Relaxed structures from a DFT study of Se on Te's site at the intrinsic stacking fault on (111) in ZnTe (F-43m)

They can include metastable forms and reference structures, such as a clean host or a free molecule. Learned potentials proposed many of the starting structures, and made any amorphous part.

A guest at one site (SeTe95Zn96), relaxed in r2SCAN:
192
Lattice="12.9704 -7.4884 0 0 14.9769 0 0 0 28.2747" pbc="T T T"
Te 6.491 -3.748 2.635
Te 10.81 -3.745 2.634
Te 0 0 2.634
Te 4.323 -0.001 2.634
Te 8.647 0 2.628
Te 2.161 3.744 2.634
Te 6.48 3.741 2.635
Te 10.809 3.745 2.634
Te 0 7.494 2.635
Te 4.324 7.488 2.628
Te 8.648 7.487 2.634
Te 2.163 11.233 2.634
Zn 8.653 -4.996 3.526
Zn 2.161 -1.248 3.52
Zn 6.487 -1.25 3.514
Zn 10.81 -1.246 3.514
Zn 0 2.495 3.52
Zn 4.319 2.493 3.526
Zn 8.645 2.495 3.514
Zn 2.162 6.242 3.514
Zn 6.484 6.239 3.514
Zn 10.81 6.241 3.52
Zn 0 9.991 3.526
Zn 4.326 9.984 3.514
Te 8.659 -4.999 6.178
Te 6.488 -1.251 6.161
Te 2.162 -1.248 6.17
Te 10.809 -1.245 6.161
Te 0 2.495 6.17
Te 4.312 2.489 6.178
Te 8.644 2.494 6.161
Te 2.162 6.244 6.161
Te 6.483 6.238 6.161
Te 10.809 6.24 6.17
Te 0 9.997 6.178
Te 4.327 9.983 6.161
Zn 4.327 -2.498 7.044
Zn 8.651 -2.497 7.047
Zn 6.483 1.245 7.047
Zn 10.808 1.251 7.047
Zn 0 4.995 7.044
Zn 4.32 4.991 7.047
Zn 8.644 4.99 7.044
Zn 2.163 8.74 7.047
Zn 6.488 8.734 7.047
Zn 10.822 -6.248 7.073
Zn 2.149 1.24 7.074
Zn 0 12.496 7.073
Te 10.83 -6.253 9.729
Te 4.327 -2.498 9.689
Te 8.652 -2.497 9.694
Te 2.141 1.236 9.729
Te 6.483 1.244 9.694
Te 10.807 1.252 9.694
Te 0 4.996 9.689
Te 4.319 4.992 9.694
Te 8.644 4.99 9.689
Te 2.164 8.74 9.694
Te 6.488 8.732 9.694
Te 0 12.505 9.729
Zn 6.489 -3.746 10.575
Zn 10.813 -3.745 10.581
Zn 4.321 -0.004 10.581
Zn 8.647 0 10.584
Zn 2.158 3.744 10.581
Zn 6.482 3.742 10.575
Zn 10.807 3.748 10.581
Zn 0 7.493 10.575
Zn 4.324 7.488 10.584
Zn 8.649 7.484 10.581
Zn 2.164 11.236 10.58
Zn 0 0 10.725
Te 10.831 -3.777 13.235
Te 6.492 -3.748 13.231
Se 0 0 13.239
Te 4.284 -0.003 13.234
Te 8.647 0 13.24
Te 2.14 3.711 13.234
Te 6.479 3.74 13.231
Te 10.826 3.78 13.234
Te 0 7.496 13.231
Te 4.323 7.488 13.24
Te 8.686 7.485 13.234
Te 2.144 11.268 13.234
Zn 10.922 -6.306 14.078
Zn 4.329 -2.499 14.119
Zn 8.664 -2.512 14.122
Zn 2.047 1.182 14.079
Zn 6.462 1.241 14.121
Zn 10.814 1.271 14.121
Zn 0 4.998 14.119
Zn 4.306 4.976 14.122
Zn 8.642 4.989 14.119
Zn 6.507 8.729 14.121
Zn 2.156 8.759 14.122
Zn 0 12.612 14.078
Te 10.83 -6.252 16.746
Te 2.142 1.236 16.747
Te 0.001 12.504 16.746
Te 4.328 -2.499 16.774
Te 8.653 -2.5 16.776
Te 6.48 1.245 16.776
Te 10.809 1.254 16.776
Te 0.001 4.997 16.774
Te 4.319 4.989 16.776
Te 8.643 4.989 16.774
Te 2.162 8.743 16.776
Te 6.491 8.733 16.776
Zn 10.816 -3.757 17.65
Zn 4.311 0 17.649
Zn 2.156 3.732 17.649
Zn 10.817 3.756 17.649
Zn 8.661 7.488 17.649
Zn 2.155 11.244 17.649
Zn 6.49 -3.747 17.663
Zn 0.001 0 17.685
Zn 8.648 0 17.66
Zn 6.482 3.742 17.663
Zn 0.001 7.493 17.663
Zn 4.324 7.488 17.66
Te 6.486 -3.745 20.309
Te 10.81 -3.75 20.3
Te 0.001 0 20.323
Te 4.319 0.001 20.3
Te 8.648 0 20.307
Te 2.161 3.739 20.3
Te 6.486 3.744 20.309
Te 10.813 3.747 20.3
Te 0.001 7.488 20.309
Te 4.324 7.488 20.307
Te 8.652 7.49 20.3
Te 2.159 11.236 20.3
Zn 8.649 -4.994 21.19
Zn 10.809 -1.253 21.187
Zn 2.165 -1.25 21.196
Zn 6.482 -1.246 21.187
Zn 0.001 2.498 21.196
Zn 4.323 2.495 21.19
Zn 8.652 2.498 21.187
Zn 2.163 6.236 21.187
Zn 6.49 6.242 21.187
Zn 10.807 6.239 21.196
Zn 0.001 9.986 21.19
Zn 4.32 9.986 21.187
Te 8.648 -4.993 23.839
Te 2.164 -1.249 23.844
Te 6.485 -1.248 23.837
Te 10.809 -1.25 23.837
Te 0.001 2.497 23.844
Te 4.323 2.495 23.839
Te 8.648 2.496 23.837
Te 2.162 6.239 23.837
Te 6.487 6.24 23.837
Te 10.808 6.239 23.844
Te 0.001 9.985 23.839
Te 4.323 9.985 23.837
Zn 10.809 -6.241 24.726
Zn 4.326 -2.497 24.727
Zn 8.647 -2.496 24.722
Zn 2.163 1.248 24.726
Zn 6.486 1.248 24.722
Zn 10.809 1.247 24.722
Zn 0.001 4.994 24.727
Zn 4.325 4.992 24.722
Zn 8.646 4.991 24.727
Zn 2.162 8.736 24.722
Zn 6.485 8.737 24.722
Zn 0.001 12.48 24.726
Te 10.809 -6.241 27.375
Te 4.326 -2.498 27.377
Te 8.648 -2.497 27.371
Te 2.162 1.248 27.375
Te 6.485 1.247 27.371
Te 10.809 1.248 27.371
Te 0.001 4.994 27.377
Te 4.323 4.992 27.372
Te 8.646 4.991 27.376
Te 2.162 8.737 27.372
Te 6.486 8.736 27.372
Te 0.001 12.48 27.375
Zn 6.489 -3.746 28.26
Zn 10.809 -3.744 28.259
Zn 0.001 0 28.259
Zn 4.324 0 28.259
Zn 8.647 0 28.255
Zn 2.162 3.744 28.259
Zn 6.483 3.742 28.26
Zn 10.809 3.744 28.259
Zn 0.001 7.492 28.26
Zn 4.324 7.488 28.255
Zn 8.647 7.488 28.259
Zn 2.162 11.232 28.259

A guest at one site (SeTe95Zn96), relaxed in r2SCAN:
192
Lattice="12.9704 -7.4884 0 0 14.9769 0 0 0 28.2747" pbc="T T T"
Te 6.487 -3.744 2.63
Te 10.809 -3.744 2.626
Te 0 0 2.629
Te 4.324 0 2.629
Te 8.648 -0.001 2.63
Te 2.162 3.744 2.629
Te 6.486 3.745 2.626
Te 10.808 3.744 2.63
Te 0.001 7.489 2.63
Te 4.324 7.489 2.63
Te 8.647 7.488 2.63
Te 2.162 11.232 2.626
Zn 8.649 -4.993 3.515
Zn 2.162 -1.249 3.513
Zn 6.486 -1.248 3.514
Zn 10.81 -1.249 3.515
Zn 0 2.497 3.513
Zn 4.325 2.497 3.513
Zn 8.646 2.496 3.515
Zn 2.162 6.24 3.514
Zn 6.485 6.24 3.515
Zn 10.809 6.241 3.514
Zn 0.001 9.986 3.515
Zn 4.324 9.986 3.515
Te 8.65 -4.994 6.164
Te 2.162 -1.248 6.162
Te 6.486 -1.248 6.163
Te 10.812 -1.25 6.164
Te 0 2.496 6.162
Te 4.324 2.496 6.162
Te 8.644 2.494 6.164
Te 2.162 6.241 6.163
Te 6.483 6.239 6.164
Te 10.809 6.24 6.163
Te 0 9.988 6.164
Te 4.324 9.988 6.164
Zn 8.648 -2.496 7.045
Zn 2.162 1.248 7.044
Zn 10.809 1.248 7.045
Zn 8.647 4.992 7.045
Zn 2.162 8.737 7.045
Zn 6.486 8.737 7.045
Zn 10.812 -6.243 7.052
Zn 4.324 -2.492 7.052
Zn 6.483 1.246 7.052
Zn 0.004 4.991 7.052
Zn 4.32 4.991 7.052
Zn 0 12.485 7.052
Te 10.816 -6.244 9.701
Te 4.323 -2.489 9.701
Te 8.646 -2.496 9.692
Te 2.162 1.248 9.695
Te 6.478 1.245 9.701
Te 10.809 1.248 9.693
Te 0.006 4.988 9.701
Te 4.317 4.988 9.701
Te 8.648 4.992 9.692
Te 2.162 8.736 9.692
Te 6.485 8.736 9.693
Te 0.001 12.488 9.702
Zn 6.484 -3.744 10.581
Zn 10.808 -3.744 10.579
Zn 0.012 0.006 10.607
Zn 4.312 0.006 10.607
Zn 8.646 0.001 10.581
Zn 2.162 3.731 10.607
Zn 6.486 3.744 10.58
Zn 10.81 3.745 10.581
Zn 0 7.487 10.581
Zn 4.324 7.487 10.581
Zn 8.648 7.489 10.581
Zn 2.162 11.232 10.579
Te 10.805 -3.743 13.234
Te 8.644 0.002 13.238
Te 12.969 -0.004 13.238
Te 6.488 3.745 13.234
Te 10.812 3.745 13.238
Te 4.324 7.484 13.238
Te 8.649 7.491 13.238
Te 2.161 11.229 13.234
Te 6.481 11.233 13.238
Te 0.02 0.011 13.272
Te 4.303 0.011 13.272
Te 2.161 3.72 13.272
Zn 10.81 -6.237 14.13
Zn 8.644 -2.495 14.127
Zn 12.968 -2.5 14.129
Zn 10.808 1.248 14.13
Zn 6.482 1.251 14.13
Zn 4.325 4.988 14.13
Zn 8.649 4.993 14.127
Zn 2.161 8.733 14.127
Zn 6.485 8.736 14.13
Zn 0.004 12.48 14.13
Zn 4.319 12.48 14.13
Zn 2.161 1.247 14.267
Te 10.848 -6.237 16.782
Te 4.301 -2.464 16.782
Te 8.641 -2.493 16.781
Se 2.162 1.248 16.78
Te 10.808 1.248 16.785
Te 6.446 1.251 16.782
Te 0.017 4.957 16.782
Te 4.307 4.957 16.782
Te 8.653 4.996 16.781
Te 2.162 8.729 16.781
Te 6.485 8.736 16.785
Te 0.022 12.513 16.782
Zn 0.114 0.066 17.617
Zn 4.209 0.066 17.617
Zn 2.162 3.612 17.617
Zn 6.467 -3.73 17.663
Zn 10.804 -3.742 17.664
Zn 8.625 0.008 17.663
Zn 6.489 3.747 17.665
Zn 10.827 3.759 17.663
Zn 0.004 7.466 17.663
Zn 4.32 7.465 17.663
Zn 8.669 7.496 17.663
Zn 2.162 11.227 17.665
Te 6.48 -3.742 20.308
Te 10.808 -3.744 20.311
Te 0.021 0.012 20.276
Te 4.302 0.012 20.275
Te 8.643 0.004 20.308
Te 2.162 3.72 20.275
Te 6.485 3.744 20.312
Te 10.815 3.746 20.308
Te -0.001 7.483 20.308
Te 4.325 7.483 20.308
Te 8.651 7.493 20.308
Te 2.162 11.232 20.311
Zn 8.645 -4.988 21.192
Zn 2.162 -1.244 21.191
Zn 6.468 -1.238 21.168
Zn 10.804 -1.248 21.192
Zn 0.004 2.495 21.191
Zn 4.32 2.494 21.191
Zn 8.649 2.501 21.192
Zn 2.162 6.221 21.168
Zn 6.49 6.24 21.192
Zn 10.826 6.25 21.168
Zn 0.003 9.981 21.192
Zn 4.321 9.981 21.192
Te 8.645 -4.99 23.84
Te 2.162 -1.247 23.838
Te 6.478 -1.243 23.823
Te 10.807 -1.247 23.84
Te 0.001 2.496 23.838
Te 4.323 2.496 23.838
Te 8.649 2.498 23.84
Te 2.162 6.232 23.823
Te 6.488 6.241 23.84
Te 10.817 6.245 23.823
Te 0.001 9.982 23.84
Te 4.323 9.982 23.84
Zn 10.809 -6.24 24.72
Zn 4.324 -2.496 24.72
Zn 8.64 -2.491 24.716
Zn 2.162 1.248 24.723
Zn 6.486 1.248 24.72
Zn 10.809 1.248 24.725
Zn 0 4.993 24.72
Zn 4.324 4.993 24.72
Zn 8.655 4.997 24.716
Zn 2.162 8.728 24.716
Zn 6.486 8.737 24.725
Zn 0 12.481 24.72
Te 10.809 -6.24 27.369
Te 4.324 -2.496 27.369
Te 8.644 -2.494 27.366
Te 2.162 1.248 27.371
Te 6.486 1.248 27.369
Te 10.809 1.248 27.373
Te 0.001 4.993 27.369
Te 4.324 4.993 27.369
Te 8.65 4.994 27.367
Te 2.162 8.733 27.367
Te 6.486 8.737 27.373
Te 0 12.481 27.369
Zn 6.486 -3.744 28.256
Zn 10.807 -3.743 28.251
Zn 0 0 28.255
Zn 4.324 0 28.255
Zn 8.647 0 28.256
Zn 2.162 3.745 28.255
Zn 6.488 3.746 28.251
Zn 10.809 3.745 28.256
Zn 0.001 7.488 28.256
Zn 4.324 7.488 28.256
Zn 8.648 7.489 28.256
Zn 2.162 11.231 28.251

A guest at one site (SeTe95Zn96), relaxed in r2SCAN:
192
Lattice="12.9704 -7.4884 0 0 14.9769 0 0 0 28.2747" pbc="T T T"
Te 10.82 -3.751 2.647
Te 6.488 -3.745 2.632
Te 0.001 0 2.639
Te 4.323 0.001 2.639
Te 8.649 -0.002 2.632
Te 2.162 3.744 2.639
Te 6.474 3.738 2.647
Te 10.806 3.743 2.632
Te 0.001 7.491 2.632
Te 4.323 7.491 2.632
Te 8.645 7.487 2.632
Te 2.162 11.246 2.647
Zn 8.65 -4.994 3.517
Zn 2.162 -1.232 3.542
Zn 6.487 -1.249 3.515
Zn 10.812 -1.249 3.517
Zn 0.014 2.489 3.542
Zn 4.311 2.489 3.542
Zn 8.645 2.494 3.517
Zn 2.162 6.242 3.515
Zn 6.483 6.24 3.517
Zn 10.808 6.24 3.515
Zn 0 9.988 3.517
Zn 4.324 9.988 3.517
Te 8.648 -4.994 6.164
Te 2.162 -1.222 6.198
Te 6.484 -1.247 6.162
Te 10.811 -1.248 6.165
Te 0.022 2.483 6.198
Te 4.301 2.483 6.198
Te 8.646 2.494 6.165
Te 2.162 6.239 6.162
Te 6.483 6.24 6.165
Te 10.81 6.241 6.162
Te -0.001 9.986 6.164
Te 4.324 9.986 6.165
Zn 10.811 -6.238 7.046
Zn 4.32 -2.495 7.046
Zn 8.646 -2.495 7.041
Zn 10.809 1.248 7.049
Zn 6.483 1.251 7.046
Zn 0 4.989 7.046
Zn 4.325 4.989 7.046
Zn 8.648 4.993 7.041
Zn 2.162 8.735 7.041
Zn 6.485 8.737 7.049
Zn 0.004 12.482 7.045
Zn 2.161 1.248 7.19
Te 10.848 -6.241 9.69
Te 4.304 -2.462 9.69
Te 8.642 -2.493 9.687
Se 2.162 1.248 9.695
Te 6.446 1.248 9.69
Te 10.809 1.248 9.696
Te 0.02 4.959 9.69
Te 4.303 4.958 9.69
Te 8.651 4.995 9.687
Te 2.162 8.731 9.687
Te 6.485 8.737 9.696
Te 0.019 12.515 9.69
Zn 0.113 0.066 10.532
Zn 4.21 0.065 10.532
Zn 2.161 3.613 10.532
Zn 6.47 -3.728 10.573
Zn 10.806 -3.743 10.568
Zn 8.625 0.006 10.573
Zn 6.487 3.745 10.568
Zn 10.824 3.76 10.573
Zn 0.006 7.467 10.573
Zn 4.318 7.467 10.573
Zn 8.668 7.494 10.573
Zn 2.162 11.23 10.568
Te 6.48 -3.741 13.229
Te 10.805 -3.742 13.225
Te 0.021 0.012 13.2
Te 4.302 0.012 13.201
Te 8.642 0.003 13.229
Te 2.162 3.72 13.2
Te 6.489 3.746 13.225
Te 10.813 3.747 13.229
Te 0 7.483 13.229
Te 4.323 7.483 13.229
Te 8.652 7.491 13.229
Te 2.162 11.228 13.225
Zn 10.822 -6.241 14.107
Zn 4.317 -2.485 14.107
Zn 8.644 -2.494 14.121
Zn 2.161 1.248 14.145
Zn 6.472 1.247 14.107
Zn 10.808 1.248 14.119
Zn 0.007 4.981 14.107
Zn 4.316 4.981 14.107
Zn 8.65 4.994 14.121
Zn 2.161 8.733 14.121
Zn 6.485 8.736 14.119
Zn 0.006 12.492 14.107
Te 10.813 -6.242 16.767
Te 4.323 -2.491 16.767
Te 8.648 -2.497 16.776
Te 2.162 1.248 16.791
Te 6.481 1.246 16.767
Te 10.809 1.248 16.775
Te 0.004 4.99 16.767
Te 4.32 4.99 16.767
Te 8.646 4.992 16.776
Te 2.162 8.738 16.776
Te 6.485 8.737 16.775
Te 0 12.486 16.767
Zn 6.483 -3.742 17.66
Zn 10.813 -3.746 17.658
Zn 4.326 -0.001 17.669
Zn 8.644 0.001 17.66
Zn 2.162 3.747 17.669
Zn 6.481 3.742 17.658
Zn 10.811 3.746 17.66
Zn 0.001 7.486 17.66
Zn 4.323 7.486 17.66
Zn 8.65 7.49 17.66
Zn 12.968 7.487 17.669
Zn 2.162 11.238 17.658
Te 6.485 -3.743 20.308
Te 10.81 -3.745 20.306
Te -0.001 -0.001 20.315
Te 4.325 -0.001 20.315
Te 8.646 0 20.308
Te 2.162 3.746 20.315
Te 6.484 3.744 20.306
Te 10.809 3.745 20.308
Te 0 7.488 20.308
Te 4.323 7.488 20.308
Te 8.648 7.489 20.308
Te 2.162 11.234 20.306
Zn 8.648 -4.991 21.192
Zn 2.162 -1.249 21.196
Zn 6.487 -1.249 21.198
Zn 10.809 -1.248 21.192
Zn 0 2.497 21.196
Zn 4.324 2.497 21.196
Zn 8.647 2.497 21.192
Zn 2.162 6.243 21.198
Zn 6.486 6.24 21.192
Zn 10.807 6.24 21.198
Zn 0.001 9.985 21.192
Zn 4.323 9.985 21.192
Te 8.648 -4.992 23.841
Te 2.162 -1.248 23.845
Te 6.487 -1.249 23.847
Te 10.81 -1.249 23.841
Te 0 2.497 23.845
Te 4.324 2.497 23.845
Te 8.646 2.496 23.841
Te 2.162 6.243 23.847
Te 6.485 6.24 23.841
Te 10.807 6.239 23.847
Te 0.001 9.986 23.841
Te 4.323 9.986 23.841
Zn 10.809 -6.24 24.729
Zn 4.324 -2.496 24.729
Zn 8.65 -2.498 24.73
Zn 2.162 1.248 24.728
Zn 6.486 1.248 24.729
Zn 10.809 1.248 24.725
Zn 0 4.993 24.729
Zn 4.324 4.993 24.729
Zn 8.644 4.991 24.73
Zn 2.162 8.74 24.73
Zn 6.486 8.737 24.725
Zn 0 12.481 24.729
Te 10.809 -6.241 27.379
Te 4.324 -2.495 27.379
Te 8.653 -2.499 27.38
Te 2.162 1.248 27.377
Te 6.485 1.248 27.379
Te 10.809 1.248 27.373
Te 0.001 4.992 27.379
Te 4.323 4.993 27.379
Te 8.642 4.989 27.38
Te 2.162 8.743 27.38
Te 6.486 8.737 27.373
Te 0 12.482 27.379
Zn 6.487 -3.744 28.259
Zn 10.814 -3.747 28.271
Zn 0.001 0.001 28.264
Zn 4.323 0.001 28.264
Zn 8.649 -0.001 28.259
Zn 2.162 3.743 28.264
Zn 6.48 3.741 28.271
Zn 10.807 3.744 28.259
Zn 0.001 7.49 28.259
Zn 4.323 7.49 28.259
Zn 8.646 7.487 28.259
Zn 2.162 11.239 28.271

A guest at one site (SeTe95Zn96), relaxed in r2SCAN:
192
Lattice="12.9704 -7.4884 0 0 14.9769 0 0 0 28.2747" pbc="T T T"
Zn 0.001 0.001 0.126
Te 10.828 -3.777 2.63
Te 6.481 -3.741 2.629
Se 0 0.001 2.63
Te 4.285 0.002 2.63
Te 8.647 0.001 2.634
Te 2.143 3.712 2.63
Te 6.489 3.748 2.629
Te 10.828 3.779 2.63
Te 0 7.485 2.629
Te 4.324 7.489 2.634
Te 8.686 7.49 2.63
Te 2.142 11.267 2.63
Zn 8.645 -4.99 3.506
Zn 10.813 -1.268 3.508
Zn 2.048 -1.181 3.463
Zn 6.464 -1.24 3.508
Zn 0 2.366 3.463
Zn 4.325 2.498 3.506
Zn 8.663 2.512 3.508
Zn 2.157 6.22 3.508
Zn 6.507 6.249 3.508
Zn 10.923 6.307 3.463
Zn 0 9.984 3.506
Zn 4.308 10 3.508
Te 2.141 -1.235 6.123
Te 0 2.473 6.123
Te 10.829 6.254 6.123
Te 8.647 -4.991 6.156
Te 10.807 -1.252 6.155
Te 6.481 -1.243 6.155
Te 4.323 2.497 6.156
Te 8.652 2.499 6.155
Te 2.163 6.236 6.155
Te 6.489 6.246 6.155
Te 0 9.986 6.156
Te 4.318 9.988 6.155
Zn 10.812 -6.241 7.038
Zn 4.307 -2.485 7.016
Zn 8.642 -2.496 7.038
Zn 2.159 1.248 7.038
Zn 10.812 1.246 7.038
Zn 6.486 1.254 7.038
Zn 0 4.974 7.015
Zn 4.328 4.993 7.038
Zn 8.663 5.003 7.015
Zn 2.158 8.735 7.037
Zn 6.484 8.742 7.037
Zn 0 12.486 7.038
Te 10.809 -6.239 9.684
Te 4.316 -2.49 9.67
Te 8.645 -2.495 9.685
Te 2.161 1.249 9.684
Te 10.809 1.247 9.685
Te 6.486 1.251 9.685
Te 0 4.985 9.67
Te 4.325 4.994 9.685
Te 8.655 4.998 9.67
Te 2.161 8.736 9.685
Te 6.484 8.739 9.685
Te 0 12.483 9.684
Zn 6.478 -3.739 10.567
Zn 10.809 -3.743 10.571
Zn 0 0.001 10.574
Zn 4.323 0.001 10.571
Zn 8.647 0.001 10.574
Zn 2.162 3.745 10.571
Zn 6.493 3.75 10.567
Zn 10.809 3.745 10.572
Zn 0 7.481 10.567
Zn 4.323 7.49 10.574
Zn 8.647 7.49 10.571
Zn 2.161 11.234 10.571
Te 6.482 -3.742 13.226
Te 10.809 -3.743 13.229
Te 0 0.001 13.231
Te 4.323 0 13.229
Te 8.647 0.001 13.231
Te 2.161 3.745 13.229
Te 6.488 3.746 13.226
Te 10.808 3.745 13.23
Te 0 7.486 13.226
Te 4.323 7.489 13.231
Te 8.647 7.489 13.229
Te 2.162 11.233 13.229
Zn 10.808 -6.24 14.124
Zn 4.323 -2.495 14.126
Zn 8.645 -2.497 14.122
Zn 2.162 1.249 14.124
Zn 10.81 1.248 14.122
Zn 6.485 1.25 14.122
Zn 0 4.992 14.126
Zn 4.324 4.992 14.122
Zn 8.647 4.993 14.126
Zn 2.16 8.737 14.122
Zn 6.485 8.739 14.122
Zn 0 12.481 14.124
Te 10.809 -6.24 16.78
Te 4.325 -2.496 16.783
Te 8.647 -2.496 16.779
Te 2.162 1.249 16.78
Te 6.484 1.249 16.779
Te 10.809 1.249 16.779
Te 0 4.994 16.783
Te 4.323 4.992 16.779
Te 8.646 4.992 16.783
Te 2.161 8.738 16.779
Te 6.486 8.737 16.779
Te 0 12.481 16.78
Zn 6.487 -3.745 17.672
Zn 10.809 -3.744 17.67
Zn 0 0 17.669
Zn 4.323 0.001 17.67
Zn 8.647 0 17.666
Zn 2.162 3.744 17.67
Zn 6.483 3.744 17.672
Zn 10.809 3.745 17.67
Zn 0 7.491 17.672
Zn 4.324 7.489 17.666
Zn 8.647 7.489 17.67
Zn 2.162 11.233 17.67
Te 6.49 -3.747 20.319
Te 10.81 -3.744 20.318
Te 0 0 20.317
Te 4.323 0 20.318
Te 8.647 0 20.313
Te 2.161 3.744 20.318
Te 6.481 3.742 20.319
Te 10.808 3.745 20.318
Te 0 7.494 20.319
Te 4.324 7.489 20.313
Te 8.648 7.488 20.318
Te 2.162 11.234 20.318
Zn 8.652 -4.995 21.21
Zn 2.161 -1.247 21.203
Zn 6.486 -1.249 21.199
Zn 10.809 -1.246 21.199
Zn 0 2.495 21.203
Zn 4.319 2.494 21.21
Zn 8.646 2.496 21.199
Zn 2.162 6.242 21.199
Zn 6.484 6.24 21.199
Zn 10.81 6.241 21.203
Zn 0 9.991 21.21
Zn 4.325 9.985 21.199
Te 6.487 -1.249 23.847
Te 10.809 -1.245 23.847
Te 8.645 2.496 23.846
Te 2.161 6.243 23.846
Te 6.484 6.239 23.847
Te 4.326 9.984 23.847
Te 8.658 -4.998 23.861
Te 2.161 -1.247 23.853
Te 0 2.496 23.853
Te 4.313 2.49 23.861
Te 10.809 6.241 23.853
Te 0 9.998 23.861
Zn 4.325 -2.497 24.731
Zn 8.65 -2.497 24.731
Zn 6.483 1.247 24.731
Zn 10.808 1.251 24.731
Zn 0 4.995 24.731
Zn 4.321 4.992 24.731
Zn 8.646 4.992 24.731
Zn 2.162 8.74 24.731
Zn 6.488 8.735 24.731
Zn 10.822 -6.247 24.755
Zn 2.149 1.241 24.755
Zn 0 12.496 24.755
Te 10.831 -6.252 27.411
Te 4.322 -2.495 27.377
Te 8.649 -2.496 27.379
Te 2.14 1.236 27.411
Te 6.484 1.248 27.378
Te 10.808 1.25 27.379
Te 0 4.992 27.377
Te 4.322 4.993 27.379
Te 8.648 4.994 27.377
Te 2.162 8.739 27.378
Te 6.486 8.736 27.378
Te 0 12.506 27.411
Zn 6.484 -3.743 28.256
Zn 10.807 -3.747 28.26
Zn 4.322 0.004 28.26
Zn 8.647 0.001 28.262
Zn 2.163 3.742 28.26
Zn 6.487 3.746 28.256
Zn 10.813 3.745 28.26
Zn 0 7.488 28.256
Zn 4.324 7.489 28.262
Zn 8.649 7.493 28.26
Zn 2.158 11.234 28.26
